Relaxed structures: amorphous SiO2/HfO2 with an oxide layer of 50% Ba and 50% Ti

Each slab has the added oxide between SiO2 below and HfO2 above. Learned potentials melted, quenched and relaxed it. DFT then relaxed only its middle, for up to 12 steps.

A slab (Ba4Hf24O108Si24Ti4), relaxed in r2SCAN:
164
Lattice="10.5 0 0 0 10.5 0 0 0 29" pbc="T T F"
O 6.786 10.088 5.165
O 1.712 0.873 5.293
O 9.535 0.22 5.37
O 4.285 0.281 5.358
O 4.627 8.132 5.424
O 7.779 2.079 5.724
O 3.583 2.873 5.717
O 4.343 5.45 5.672
O 2.183 6.984 5.739
Si 5.308 9.598 5.775
Si 8.001 0.454 5.903
Si 3.167 1.306 5.926
O 9.868 6.897 6.049
Si 0.483 0.132 6.105
Si 3.774 6.914 6.136
O 8.024 4.979 6.316
O 0.832 9.074 6.378
Si 4.42 4.039 6.5
Si 0.841 7.464 6.527
Si 7.532 3.424 6.648
O 5.934 3.531 6.706
Si 8.569 6.41 6.938
O 7.524 7.674 7.18
O 5.565 9.463 7.372
O 7.997 10.326 7.432
O 3.092 1.121 7.531
O 0.487 0.898 7.552
O 3.866 6.94 7.78
Si 7.041 9.083 7.934
O 8.294 2.97 7.999
O 3.903 4.361 8.014
O 1.005 6.893 8.051
O 9.058 6.115 8.449
Si 1.804 0.98 8.496
Si 3.947 5.738 8.887
Si 10.309 6.746 9.236
O 1.961 2.41 9.311
O 7.062 9.037 9.521
O 1.965 10.246 9.546
Si 8.114 3.23 9.604
O 7.325 4.669 9.688
O 2.654 5.259 9.777
O 5.216 6.103 9.824
O 9.64 8.17 9.776
Ba 5.213 1.042 9.979
O 9.642 3.43 10.098
O 7.291 2.088 10.318
Si 2.451 3.678 10.275
O 0.051 5.845 10.533
Si 8.2 8.401 10.528
Si 6.582 5.695 10.655
O 3.924 3.271 10.847
O 7.506 7.018 11.032
Si 10.329 4.363 11.226
Si 1.703 9.992 11.156
O 1.329 3.763 11.43
O 0.319 0.242 11.538
O 1.519 8.462 11.668
O 8.393 9.527 11.664
O 3 0.141 11.915
O 6.255 4.947 12.044
O 5.607 0.164 12.382
Ti 4.69 4.033 12.419
O 4.198 8.385 12.44
O 9.404 4.278 12.531
Si 9.611 10.225 12.507
O 3.625 5.458 12.763
Si 4.207 9.941 12.839
Si 1.013 8.016 13.198
O 0.853 6.415 13.289
O 4.779 2.572 13.372
O 10.12 8.89 13.366
O 9.24 0.92 13.506
Ti 3.671 7.049 13.642
Ti 5.931 0.985 14.119
Hf 9.33 3.269 14.29
O 2.196 8.397 14.279
O 0.797 3.846 14.412
O 4.224 10.455 14.386
O 7.248 2.614 14.542
O 5.176 7.155 14.558
Ba 7.987 7.303 14.729
O 7.118 10.267 14.813
Ti 1.123 5.547 15.044
O 5.32 4.455 15.323
O 2.885 5.895 15.267
Ba 2.446 1.954 15.435
O 8.881 4.863 15.525
Hf 9.006 0.359 15.665
Si 6.186 3.158 15.722
O 0.273 7.077 15.718
O 9.903 2.064 15.788
O 5.295 1.781 15.852
O 0.008 9.713 15.983
Hf 4.748 6.132 16.328
Hf 1.482 8.404 16.62
O 0.541 4.78 16.938
O 6.511 7.095 16.86
O 7.015 3.52 17.025
Si 9.437 4.972 17.073
O 3.554 7.73 17.05
Ba 5.266 9.95 17.24
O 2.423 10.309 17.29
O 8.086 0.077 17.404
O 2.438 3.268 17.682
O 9.002 6.387 17.828
O 9.22 3.707 18.103
O 4.684 5.41 18.22
O 1.418 7.135 18.25
Hf 0.694 3.491 18.779
Hf 6.901 7.02 18.821
O 0.16 9.242 18.829
O 0.105 1.394 18.913
O 5.443 2.597 18.894
Hf 7.275 3.321 18.96
Hf 9.041 0.014 19.116
Hf 1.76 0.074 19.102
Hf 3.795 3.562 19.132
Hf 3.423 7.061 19.079
O 5.271 7.981 19.15
Hf 10.249 7.028 19.364
O 8.133 8.513 19.546
O 7.926 1.617 19.73
O 2.56 1.877 19.735
O 0.143 5.186 19.698
O 7.306 5.225 19.682
O 2.712 5.203 19.757
O 2.661 8.853 19.752
O 3.957 3.482 21.337
O 9.208 3.478 21.333
O 3.957 6.98 21.335
O 9.206 6.976 21.334
O 3.957 10.479 21.336
O 9.206 10.476 21.334
O 1.429 3.478 21.532
O 6.679 3.477 21.531
O 1.429 6.979 21.53
O 6.678 6.977 21.529
O 1.429 10.479 21.531
O 6.678 10.477 21.529
Hf 2.541 1.729 21.82
Hf 7.791 1.727 21.816
Hf 2.542 5.23 21.82
Hf 7.792 5.227 21.816
Hf 2.543 8.729 21.819
Hf 7.791 8.728 21.816
Hf 5.206 3.478 22.921
Hf 10.454 3.477 22.919
Hf 5.205 6.977 22.92
Hf 10.454 6.977 22.919
Hf 5.205 10.477 22.92
Hf 10.455 10.476 22.92
O 1.1 1.727 23.343
O 3.908 1.731 23.294
O 6.35 1.727 23.342
O 9.157 1.73 23.291
O 1.098 5.228 23.342
O 3.908 5.234 23.295
O 6.35 5.226 23.341
O 9.158 5.229 23.292
O 1.1 8.728 23.343
O 3.908 8.73 23.295
O 6.351 8.727 23.339
O 9.157 8.728 23.291

A slab (Ba4Hf24O108Si24Ti4), relaxed in r2SCAN:
164
Lattice="10.5 0 0 0 10.5 0 0 0 29" pbc="T T F"
O 10.209 9.089 5.164
O 5.078 9.391 5.229
O 7.659 10.104 5.155
O 9.969 1.146 5.252
O 5.818 1.536 5.269
O 4.571 6.675 5.346
O 2.568 8.235 5.365
O 1.618 2.688 5.515
Si 6.171 0 5.731
O 4.926 4.071 5.716
Si 9.177 10.267 5.685
O 2.42 5.132 5.756
Si 4.148 8.184 5.819
O 7.561 3.459 5.904
Si 1.2 8.951 5.879
O 1.77 10.483 5.891
Si 0.911 1.338 6.021
Si 6.017 2.934 6.109
Si 4.015 5.354 6.134
Si 1.333 4.062 6.35
O 10.188 4.301 6.356
Si 8.727 3.839 6.994
O 0.701 8.116 7.183
O 9.097 10.41 7.325
O 6.209 0.022 7.361
O 4.386 8.223 7.442
O 0.667 1.459 7.621
O 5.759 2.565 7.679
O 4.184 5.686 7.743
O 1.819 3.884 7.871
O 8.077 5.046 7.855
O 8.884 2.545 7.967
Si 9.695 1.157 8.211
Si 5.887 1.155 8.47
Si 4.749 7.035 8.502
O 6.361 6.863 8.712
Si 0.97 7.788 8.718
O 4.358 0.822 8.927
O 1.511 6.253 8.956
O 2.098 8.911 9.114
Si 7.18 5.518 9.156
Si 1.919 4.691 9.282
O 9.794 0.61 9.686
O 6.857 1.188 9.763
O 6.053 4.503 9.787
O 10.3 8.004 9.794
O 3.397 4.565 9.937
O 4.147 7.564 9.958
Si 3.692 1.146 10.348
O 8.268 5.929 10.284
O 2.213 1.739 10.423
O 0.934 4.006 10.397
Si 3.029 8.682 10.405
Si 4.748 4.114 10.737
O 4.627 2.416 10.928
O 3.584 10.096 11.004
Si 9.87 0.514 11.282
Si 0.303 8.136 11.345
Si 7.055 1.37 11.382
Si 1.352 2.765 11.407
O 1.968 7.939 11.491
Si 8.377 6.605 11.745
O 8.345 0.447 11.805
O 0.09 1.825 11.814
O 7.402 2.913 11.764
O 0.076 9.657 11.786
O 7.58 7.995 11.878
O 9.959 6.994 12.134
O 4.79 4.72 12.202
O 5.963 0.552 12.279
O 2.095 3.175 12.75
O 7.792 5.489 12.797
Ti 6.677 9.318 12.863
Si 8.017 3.832 13.005
O 9.512 3.645 13.403
O 5.454 8.327 13.538
Ba 3.518 6.612 13.587
Ba 4.399 2.594 13.773
O 6.993 3.409 14.223
O 7.7 9.58 14.342
O 0.025 10.286 14.498
Ba 0.724 3.265 15.029
Ba 7.241 6.871 15.303
O 3.194 4.623 15.359
Ti 9.003 10.281 15.449
O 2.71 8.638 15.515
O 2.749 1.174 15.871
Hf 1.48 10.176 15.9
O 8.102 1.425 16.103
Ti 7.154 3.258 16.051
O 8.734 4.338 16.325
O 4.785 6.912 16.338
O 6.039 4.661 16.362
O 9.124 8.678 16.442
O 5.254 2.262 16.469
O 10.34 0.619 16.882
Hf 4.124 5.06 16.971
Ti 3.962 1.508 17.338
Hf 3.675 8.297 17.28
O 4.563 10.157 17.64
O 1.94 9.52 17.77
O 2.861 3.072 17.905
O 2.798 6.508 17.917
O 7.37 10.034 17.994
Hf 8.746 1.235 18.117
O 7.462 2.993 18.064
O 7.886 6.533 18.106
Hf 8.888 4.606 18.289
Hf 8.79 8.476 18.417
O 0.279 5.105 18.583
O 9.981 2.757 18.752
O 5.219 4.841 18.993
O 5.156 8.08 18.989
O 0.018 7.859 19.148
O 4.923 1.514 19.202
O 9.658 10.23 19.209
Hf 1.418 3.103 19.334
Hf 5.928 10.091 19.299
Hf 1.5 6.497 19.448
Hf 6.331 6.523 19.5
Hf 1.082 9.832 19.526
Hf 6.139 3.042 19.576
O 1.943 1.205 19.875
O 7.415 1.284 19.962
O 7.633 4.731 20.006
O 7.488 8.275 20.023
O 2.348 4.724 20.078
O 2.378 8.293 20.057
O 1.066 2.997 21.628
O 6.317 2.999 21.632
O 1.071 6.5 21.631
O 6.32 6.498 21.631
O 1.069 10.002 21.631
O 6.32 10.001 21.633
O 3.595 2.999 21.83
O 8.845 2.998 21.828
O 3.598 6.497 21.829
O 8.848 6.499 21.826
O 3.597 9.999 21.829
O 8.846 9.999 21.835
Hf 2.484 1.248 22.114
Hf 7.734 1.248 22.118
Hf 2.484 4.749 22.115
Hf 7.733 4.748 22.115
Hf 2.486 8.248 22.115
Hf 7.735 8.248 22.117
Hf 5.069 2.998 23.219
Hf 10.321 2.997 23.216
Hf 5.072 6.497 23.218
Hf 10.32 6.497 23.216
Hf 5.071 9.999 23.218
Hf 10.324 9.997 23.219
O 1.119 1.249 23.588
O 3.926 1.249 23.641
O 6.367 1.25 23.59
O 9.178 1.25 23.643
O 1.116 4.748 23.586
O 3.925 4.749 23.644
O 6.367 4.747 23.588
O 9.176 4.748 23.639
O 1.118 8.25 23.587
O 3.928 8.249 23.64
O 6.368 8.247 23.589
O 9.177 8.246 23.643

A slab (Ba4Hf24O108Si24Ti4), relaxed in r2SCAN:
164
Lattice="10.5 0 0 0 10.5 0 0 0 30" pbc="T T F"
O 7.376 3.233 5.314
O 6.539 0.26 5.722
Si 7.037 1.801 6.099
O 9.09 5.178 6.214
O 6.461 5.6 6.268
Si 7.638 4.477 6.355
O 8.537 1.467 6.627
O 4.227 7.091 6.728
O 10.352 9.984 6.683
O 5.668 2.308 6.839
O 6.605 8.215 6.786
O 0.634 2.072 6.907
O 10.481 7.232 6.942
Si 6.073 9.755 6.938
Si 5.798 6.813 7.097
O 4.453 9.65 7.075
Si 9.944 0.983 7.213
O 2.06 8.692 7.209
O 3.15 3.108 7.304
O 0.946 4.693 7.316
Si 10.15 5.696 7.339
Si 3.575 8.362 7.545
Si 0.469 8.68 7.459
Si 1.544 3.213 7.645
O 7.687 3.846 7.853
Si 4.573 2.698 7.965
O 6.627 10.364 8.354
O 5.784 6.479 8.704
O 9.738 0.863 8.814
O 9.519 5.755 8.832
O 4.537 1.378 8.92
O 5.279 3.87 8.879
O 0.088 8.867 9.041
O 3.736 7.984 9.134
O 1.504 2.949 9.232
Si 6.876 3.673 9.237
Si 5.978 0.838 9.486
O 7 2.13 9.773
Si 0.051 10.3 9.758
O 1.559 0.417 9.893
Si 4.853 7.049 9.928
Si 8.766 5.876 10.244
O 7.521 4.735 10.271
O 8.249 7.412 10.347
Si 1.626 1.944 10.46
O 4.184 5.867 10.813
O 5.618 0.225 10.922
O 5.825 7.811 10.983
O 3.003 2.243 11.21
O 9.903 10.186 11.225
O 0.334 2.104 11.47
O 9.546 5.453 11.595
Si 7.335 7.94 11.599
O 5.035 3.642 12.207
O 7.355 9.438 12.22
Si 10.487 0.72 12.348
Si 4.371 5.22 12.316
Si 3.543 2.982 12.527
Ba 7.996 3.072 12.492
Si 6.023 10.359 12.46
O 1.441 0.216 12.848
O 2.897 4.488 12.754
O 7.903 7.039 12.825
Si 9.274 6.066 13.168
O 6.292 1.231 13.295
O 4.928 9.515 13.296
O 4.959 6.109 13.445
O 9.424 1.076 13.46
O 3.319 1.954 13.756
O 0.042 6.723 13.794
O 8.563 4.913 14.06
Si 2.192 0.809 14.167
Si 4.39 9.483 14.886
O 2.894 10.081 14.887
Ba 2.293 6.228 15.015
O 1.038 1.407 15.091
Ti 6.121 1.617 15.184
Ba 6.645 7.133 15.205
Ti 9.547 0.704 15.445
O 4.355 8.031 15.473
O 7.854 1.694 15.587
O 9.223 9.606 15.617
O 5.398 0.02 15.67
O 5.562 3.226 15.759
O 1.009 4.023 16.208
Ba 8.802 3.994 16.604
Ti 1.389 2.441 16.799
O 10.168 1.506 17.105
O 3.1 1.816 17.073
O 3.677 5.331 17.132
O 6.57 5.483 17.212
Ti 5.122 4.322 17.331
O 5.379 2.737 18.599
O 1.317 2.526 18.77
O 5.047 7.624 18.841
O 1.491 7.665 18.837
O 1.504 0.007 18.939
O 8.403 2.474 18.887
O 8.549 7.624 18.878
O 5.009 0.097 18.967
Hf 3.21 1.169 18.984
O 1.452 5.208 19.01
O 8.692 5.153 18.952
O 8.42 10.468 18.974
Hf 10.162 1.206 19.212
O 5.023 5.163 19.158
Hf 3.243 6.413 19.182
Hf 6.795 6.46 19.221
Hf 6.773 1.23 19.339
Hf 10.303 6.515 19.389
O 3.302 2.637 20.39
Hf 1.495 3.809 20.431
Hf 4.985 9.046 20.388
Hf 8.496 9.041 20.431
Hf 1.548 9.081 20.411
Hf 5.034 3.732 20.52
Hf 8.522 3.802 20.471
O 3.266 7.881 20.621
O 10.239 2.648 20.68
O 6.756 7.923 20.665
O 6.737 2.599 20.82
O 10.277 7.923 20.771
O 3.227 5.155 20.892
O 6.838 5.177 20.867
O 3.247 10.395 20.862
O 6.742 10.42 20.913
O 10.242 10.417 20.86
O 10.275 5.177 20.952
O 1.513 4.013 22.577
O 5.007 4.014 22.576
O 8.51 4.018 22.571
O 1.508 9.264 22.574
O 5.016 9.265 22.572
O 8.507 9.266 22.574
O 1.509 1.289 22.774
O 5.013 1.289 22.767
O 8.511 1.294 22.758
O 1.513 6.539 22.769
O 5.011 6.541 22.765
O 8.51 6.542 22.767
Hf 3.26 0.176 23.057
Hf 6.763 0.174 23.056
Hf 10.258 0.176 23.057
Hf 3.261 5.424 23.061
Hf 6.759 5.426 23.056
Hf 10.26 5.427 23.057
Hf 1.51 2.762 24.161
Hf 5.012 2.759 24.158
Hf 8.51 2.76 24.153
Hf 1.511 8.01 24.157
Hf 5.012 8.01 24.156
Hf 8.509 8.011 24.158
O 3.26 4.052 24.535
O 6.759 4.051 24.527
O 10.259 4.054 24.528
O 3.261 9.303 24.526
O 6.76 9.302 24.532
O 10.255 9.303 24.529
O 3.262 1.611 24.584
O 6.765 1.609 24.581
O 10.256 1.612 24.584
O 3.262 6.862 24.584
O 6.759 6.86 24.584
O 10.26 6.862 24.583

A slab (Ba4Hf24O108Si24Ti4), relaxed in r2SCAN:
164
Lattice="10.5 0 0 0 10.5 0 0 0 29" pbc="T T F"
O 6.931 1.698 5.028
O 6.355 4.455 5.258
O 7.755 9.486 5.253
O 8.863 3.273 5.377
O 6.727 7.056 5.527
O 9.401 7.14 5.615
Si 7.271 3.165 5.672
Si 6.895 0.259 5.83
O 5.298 10.439 5.832
O 0.881 2.665 5.865
O 4.234 6.1 5.942
Si 8.002 7.991 5.914
Si 5.842 5.8 6.073
O 1.516 6.285 6.081
O 3.029 1.208 6.45
Si 10.006 3.238 6.514
O 3.01 3.944 6.473
Si 10.464 6.344 6.621
Si 2.876 5.554 6.666
Si 2.219 2.569 6.784
Si 4.367 0.51 7.036
O 10.113 4.796 6.96
O 7.133 3.147 7.285
O 7.339 0.576 7.389
O 8.03 8.326 7.499
O 6.109 5.636 7.66
O 9.803 2.257 7.833
O 5.075 1.674 7.938
O 10.271 7.116 8.045
O 4.183 9.731 7.998
Si 6.678 1.872 8.155
O 2.779 5.827 8.266
O 1.797 2.549 8.364
Si 8.895 7.682 8.704
Si 0.379 2.179 9.095
Si 6.374 6.34 9.099
O 5.727 7.831 9.065
O 7.969 6.519 9.332
Si 4.522 8.865 9.294
O 3.198 8.035 9.631
O 7.059 1.909 9.678
Si 2.568 6.553 9.711
O 0.718 0.755 9.821
O 9.53 8.6 9.878
O 1.048 6.775 10.226
O 5.793 5.451 10.308
O 10.349 3.064 10.35
O 4.895 9.962 10.418
Si 0.194 7.995 10.847
O 3.28 5.712 10.889
O 1.301 9.134 11.249
Si 1.282 0.256 11.254
Si 7.169 1.706 11.251
O 8.128 0.465 11.637
O 2.83 0.756 11.581
O 9.718 5.197 11.647
Si 4.782 5.759 11.568
Si 4.426 0.254 11.733
O 8.018 3.061 11.711
Si 9.617 3.602 11.714
O 5.631 1.442 11.886
O 5.114 7.302 12.034
O 9.98 7.622 12.241
O 0.171 0.53 12.445
O 4.794 4.732 12.773
Si 9.092 0.453 12.973
Si 9.641 6.163 12.976
O 4.412 9.711 12.97
O 10.38 3.288 13.134
Si 4.778 8.133 13.403
O 8.211 5.899 13.638
O 8.751 9.607 13.809
O 8.593 1.671 13.903
Ba 6.613 3.526 14.129
O 0.286 6.182 14.148
O 3.534 7.456 14.143
Ba 1.286 8.685 14.171
O 6.165 8.309 14.279
Ba 2.737 4.81 14.411
Ti 9.95 2.694 14.909
Ti 7.236 9.634 14.919
O 6.257 0.674 15.107
O 3.06 0.928 15.141
O 0.06 0.954 15.233
O 1.034 3.223 15.933
O 4.767 3.378 15.889
O 8.69 3.535 15.944
Ba 8.603 6.345 15.974
Ti 4.647 0.682 16.052
Ti 1.569 0.961 16.183
O 7.994 9.047 16.44
O 4.653 9.45 16.47
O 1.454 9.664 16.677
O 6.672 4.759 17.742
O 4.417 1.382 17.752
O 1.972 1.685 17.833
Hf 4.996 3.46 17.781
O 10.032 4.97 17.834
O 6.806 2.234 17.991
Hf 1.155 3.608 18.035
O 3.062 4.327 17.977
O 3.033 7.237 18.02
O 6.545 7.337 18.016
O 9.966 2.32 18.084
Hf 8.35 3.586 18.147
O 10.035 7.81 18.171
Hf 4.773 8.457 18.217
Hf 1.504 8.685 18.445
Hf 8.071 8.735 18.443
O 6.214 9.739 18.927
O 3.359 9.649 19.051
O 8.564 10.442 19.271
Hf 3.019 1.051 19.478
O 1.018 10.261 19.535
Hf 6.654 1.069 19.581
O 4.88 4.817 19.607
Hf 3.103 5.866 19.567
Hf 6.535 5.972 19.563
Hf 10.075 6.186 19.555
Hf 10.123 1.144 19.674
O 1.251 4.971 19.657
O 8.344 4.975 19.707
O 4.808 7.348 20.035
O 4.815 1.997 20.074
O 1.364 2.333 20.083
O 8.297 2.317 20.094
O 1.331 7.428 20.082
O 8.258 7.487 20.061
O 3.062 1.032 21.723
O 6.565 1.033 21.722
O 10.06 1.027 21.72
O 3.057 6.281 21.721
O 6.563 6.284 21.718
O 10.066 6.276 21.719
O 3.063 3.558 21.911
O 6.562 3.559 21.909
O 10.062 3.553 21.915
O 3.063 8.808 21.912
O 6.562 8.809 21.91
O 10.064 8.804 21.912
Hf 1.313 2.439 22.203
Hf 4.812 2.442 22.204
Hf 8.311 2.44 22.205
Hf 1.312 7.687 22.205
Hf 4.811 7.693 22.201
Hf 8.312 7.691 22.199
Hf 3.062 5.025 23.303
Hf 6.563 5.026 23.3
Hf 10.063 5.024 23.303
Hf 3.063 10.275 23.304
Hf 6.563 10.276 23.303
Hf 10.062 10.273 23.303
O 1.31 1.065 23.675
O 4.813 1.067 23.674
O 8.313 1.067 23.679
O 1.314 3.874 23.73
O 4.813 3.876 23.729
O 8.309 3.877 23.73
O 1.31 6.315 23.68
O 4.811 6.317 23.671
O 8.312 6.318 23.671
O 1.313 9.124 23.731
O 4.814 9.125 23.731
O 8.311 9.125 23.726

A slab (Ba4Hf24O108Si24Ti4), relaxed in r2SCAN:
164
Lattice="10.5 0 0 0 10.5 0 0 0 30" pbc="T T F"
O 0.493 5.216 5.5
O 2.573 7.153 5.687
O 10.473 7.84 5.942
O 10.097 2.412 6.103
Si 1.056 6.641 6.125
O 5.292 7.533 6.207
O 3.752 9.564 6.239
O 7.954 8.522 6.353
Si 0.107 3.94 6.492
Si 3.743 7.962 6.54
O 7.368 5.939 6.567
O 5.491 1.182 6.706
Si 6.806 7.455 6.823
O 10.063 10.273 6.83
Si 9.496 8.738 6.895
O 2.925 1.389 6.978
Si 4.159 0.345 7.132
O 8.011 1.134 7.239
Si 9.605 1.288 7.211
O 1.523 3.655 7.196
O 6.892 3.44 7.36
O 9.396 4.462 7.429
Si 6.64 1.864 7.637
Si 7.82 4.749 7.593
O 1.114 6.364 7.717
Si 2.595 2.684 7.869
O 3.295 7.754 8.104
O 3.906 3.559 8.188
O 6.683 7.696 8.435
O 9.544 8.254 8.456
O 10.08 1.79 8.705
O 5.128 5.672 8.656
O 4.412 10.347 8.668
Si 2.109 6.927 8.849
O 7.615 5.301 9.111
O 6.284 1.548 9.202
O 2.072 2.208 9.305
Si 4.027 4.717 9.309
Si 6.416 6.373 9.319
O 2.71 5.612 9.604
Si 0.8 1.234 9.696
O 1.43 10.294 9.686
Si 5.228 0.515 9.909
Si 10.177 8.018 9.883
O 1.313 7.773 9.956
O 9.656 6.584 10.397
O 4.662 4.259 10.73
O 5.988 9.796 10.657
O 9.761 9.236 10.818
O 6.272 6.672 10.891
O 4.27 1.149 11.107
O 0.009 1.273 11.205
Si 9.605 0.043 11.771
O 2.441 2.858 11.819
O 8.022 0.361 11.893
O 0.473 4.779 11.911
Si 9.819 5.937 11.869
Ba 2.156 9.475 11.937
Si 6.808 9.768 12.061
O 8.288 5.441 12.199
O 7.476 8.27 12.229
Si 4.585 4.594 12.308
Si 3.674 1.953 12.425
Si 7.022 6.544 12.4
Si 1.811 4.152 12.587
O 3.1 5.22 12.645
O 10.215 7.135 12.88
O 4.752 3.092 12.994
O 5.722 5.545 12.993
O 10.154 9.948 13.186
O 5.77 10.176 13.229
O 3.128 0.976 13.593
Ti 9.042 8.312 13.804
O 1.596 3.62 14.049
O 7.523 6.893 14.04
O 7.881 9.681 14.444
Ba 7.394 3.573 14.612
Ti 6.231 10.201 15.111
O 9.81 3.112 15.195
O 1.707 9.514 15.205
Ti 2.807 0.292 15.494
Si 0.867 3.427 15.491
O 9.348 7.816 15.49
O 4.38 9.834 15.476
Ba 9.662 0.55 15.701
Ba 4.065 7.141 15.695
O 6.691 1.273 15.887
Ti 7.672 7.09 15.965
O 1.549 1.957 16.087
O 1.293 4.807 16.229
O 6.731 5.491 16.162
O 6.484 8.492 16.199
O 2.706 0.015 17.703
O 7.883 3.393 17.85
O 2.695 7.042 17.797
O 7.98 7.037 17.837
O 7.968 10.41 17.898
O 5.397 3.432 17.975
O 0.198 10.422 18.003
O 5.456 10.424 18.044
O 0.143 3.37 18.07
O 2.654 3.438 18.079
O 5.399 6.942 18.059
O 0.219 7.016 18.057
Hf 6.697 1.681 18.192
Hf 6.655 5.093 18.231
Hf 1.42 5.18 18.216
Hf 1.5 1.756 18.308
Hf 1.434 8.712 18.309
Hf 6.683 8.755 18.367
Hf 9.253 3.429 19.48
Hf 4.056 3.462 19.514
Hf 9.33 6.936 19.508
Hf 4.018 6.951 19.517
Hf 9.296 10.448 19.514
Hf 4.055 10.476 19.48
O 8.149 5.219 19.617
O 8.136 1.673 19.683
O 2.903 5.271 19.687
O 2.885 8.757 19.686
O 2.916 1.638 19.781
O 8.168 8.675 19.766
O 5.446 1.701 19.91
O 0.154 5.192 19.929
O 5.42 5.173 19.944
O 0.177 1.65 19.959
O 0.208 8.72 19.959
O 5.408 8.707 19.976
O 4.278 3.45 21.633
O 9.529 3.444 21.623
O 4.277 6.946 21.633
O 9.527 6.944 21.623
O 4.278 10.446 21.631
O 9.528 10.443 21.627
O 1.559 3.441 21.827
O 6.808 3.442 21.818
O 1.558 6.944 21.828
O 6.804 6.94 21.825
O 1.558 10.443 21.83
O 6.807 10.442 21.817
Hf 0.445 1.692 22.112
Hf 5.693 1.692 22.108
Hf 0.445 5.192 22.108
Hf 5.691 5.19 22.116
Hf 0.444 8.692 22.111
Hf 5.693 8.692 22.11
Hf 3.03 3.442 23.219
Hf 8.281 3.44 23.208
Hf 3.03 6.943 23.22
Hf 8.281 6.939 23.209
Hf 3.032 10.442 23.218
Hf 8.278 10.44 23.209
O 1.885 1.693 23.644
O 4.328 1.696 23.585
O 7.134 1.69 23.632
O 9.576 1.695 23.583
O 1.885 5.193 23.639
O 4.327 5.193 23.595
O 7.135 5.188 23.637
O 9.576 5.19 23.58
O 1.886 8.693 23.643
O 4.329 8.695 23.589
O 7.136 8.693 23.632
O 9.577 8.689 23.583

A slab (Ba4Hf24O108Si24Ti4), relaxed in r2SCAN:
164
Lattice="10.5 0 0 0 10.5 0 0 0 29" pbc="T T F"
O 1.396 0.926 5.071
O 4.021 1.155 5.113
O 2.792 8.955 5.118
O 6.609 2.054 5.267
O 0.823 3.657 5.377
Si 2.76 0.124 5.532
O 9.337 1.757 5.519
O 4.731 3.863 5.641
O 4.261 6.503 5.568
Si 0.438 2.083 5.761
Si 5.057 2.26 5.799
Si 2.963 7.455 5.949
O 1.676 6.366 5.966
O 9.622 5.495 6.178
Si 7.914 2.068 6.272
Si 0.707 5.04 6.315
Si 5.08 5.308 6.367
O 6.716 5.609 6.379
Si 8.201 5.135 6.948
O 8.079 3.522 6.976
O 2.84 0.066 7.151
O 0.707 1.94 7.343
O 5.08 1.998 7.412
O 3.342 8.028 7.426
O 7.493 1.018 7.462
O 5.368 9.921 7.726
O 1.086 4.467 7.827
O 4.499 5.243 7.896
Si 3.788 9.513 7.919
Si 6.01 0.874 8.141
O 8.447 5.785 8.405
Si 0.792 3.009 8.546
O 9.559 8.188 9.291
O 2.104 2.697 9.45
Si 4.644 5.503 9.48
O 3.401 9.46 9.496
O 10.045 2.885 9.593
Si 9.141 6.629 9.607
O 6.186 0.847 9.731
O 10.077 0.327 9.877
O 6.177 5.542 9.886
O 3.95 6.895 9.987
O 0.002 5.889 10.071
O 4.016 4.27 10.348
Si 9.609 9.363 10.427
Si 4.014 8.411 10.579
Si 9.911 1.705 10.722
Si 2.705 3.414 10.757
O 8.033 9.595 10.832
Si 6.555 10.216 10.843
O 8.162 6.706 10.88
O 5.503 9.005 10.85
Si 6.818 5.933 11.348
O 1.745 4.527 11.436
O 8.518 1.682 11.537
Si 0.598 5.697 11.563
O 0.151 9.056 11.619
O 0.477 1.91 11.929
O 3.032 2.32 11.917
O 7.193 4.488 12.035
O 3.226 8.455 11.991
O 1.391 6.985 12.112
O 6.346 0.538 12.256
O 5.826 6.716 12.298
Si 1.534 8.695 12.491
O 10.009 5.219 12.625
O 2.073 10.402 12.609
Si 1.838 1.476 12.719
Si 7.751 1.151 12.875
Ba 3.713 5.773 13.046
O 8.969 7.754 13.524
Si 7.122 4.091 13.592
O 8.337 0.026 13.841
O 7.527 2.495 13.758
Ba 4.649 9.877 13.933
O 1.407 8.507 14.128
O 5.652 4.274 14.207
Ti 9.583 6.164 14.231
O 1.764 1.977 14.262
O 8.271 4.843 14.47
O 0.791 5.591 14.932
Ti 8.436 8.817 14.89
O 4.555 1.937 15.173
Ba 9.895 2.761 15.158
O 6.592 8.579 15.37
O 4.045 6.002 15.74
O 2.707 10.374 15.706
Ti 3.027 1.694 15.891
O 9.113 7.105 15.87
O 9.718 9.71 15.934
Hf 1.144 9.185 16.03
Hf 5.066 3.985 16.14
O 2.761 3.63 16.314
Hf 2.122 5.667 16.332
O 6.54 5.498 16.627
Hf 5.763 7.231 16.763
O 2.078 7.63 16.919
O 6.385 2.868 16.969
O 9.684 4.373 17.068
Hf 8.575 6.152 17.65
O 3.475 1.603 17.795
O 7.234 7.651 17.984
O 1.373 9.831 18.063
O 1.566 5.081 18.151
O 4.422 4.189 18.298
O 4.473 7.036 18.326
O 0.61 2.218 18.432
Hf 2.466 3.224 18.603
Ti 9.553 3.471 18.679
Hf 2.955 8.53 18.673
O 4.631 9.637 18.659
O 8.36 2.138 18.798
O 9.982 6.887 18.841
Hf 6.568 3.24 18.899
O 8.004 4.673 18.88
Ba 7.717 10.104 18.939
Hf 0.908 0.488 19.729
Hf 4.147 0.768 19.715
O 5.915 1.546 19.749
Hf 4.285 5.635 19.811
Hf 0.848 5.961 19.876
O 2.553 7.1 19.98
O 2.537 1.906 20.136
O 10.17 4.316 20.214
O 9.83 9.987 20.241
O 2.658 4.517 20.289
O 5.886 4.566 20.335
O 2.589 9.816 20.287
O 0.884 0.516 21.947
O 4.394 0.516 21.95
O 0.888 5.768 21.947
O 4.392 5.765 21.948
O 7.886 5.767 21.948
O 7.883 0.517 21.95
O 0.888 3.236 22.137
O 4.39 3.235 22.139
O 7.892 3.237 22.14
O 4.388 8.487 22.148
O 7.882 8.486 22.149
O 0.884 8.488 22.151
Hf 2.64 4.35 22.425
Hf 6.14 4.353 22.425
Hf 9.64 4.351 22.427
Hf 2.636 9.598 22.432
Hf 6.136 9.603 22.437
Hf 9.633 9.6 22.434
Hf 0.886 1.764 23.531
Hf 4.388 1.764 23.532
Hf 7.888 1.765 23.534
Hf 0.885 7.01 23.537
Hf 4.386 7.011 23.537
Hf 7.883 7.011 23.538
O 2.636 0.464 23.904
O 6.137 0.468 23.913
O 9.633 0.465 23.906
O 2.636 5.711 23.903
O 6.137 5.713 23.907
O 9.636 5.713 23.905
O 2.637 2.906 23.95
O 6.139 2.911 23.952
O 9.641 2.909 23.956
O 2.636 8.154 23.959
O 6.133 8.158 23.966
O 9.632 8.155 23.961
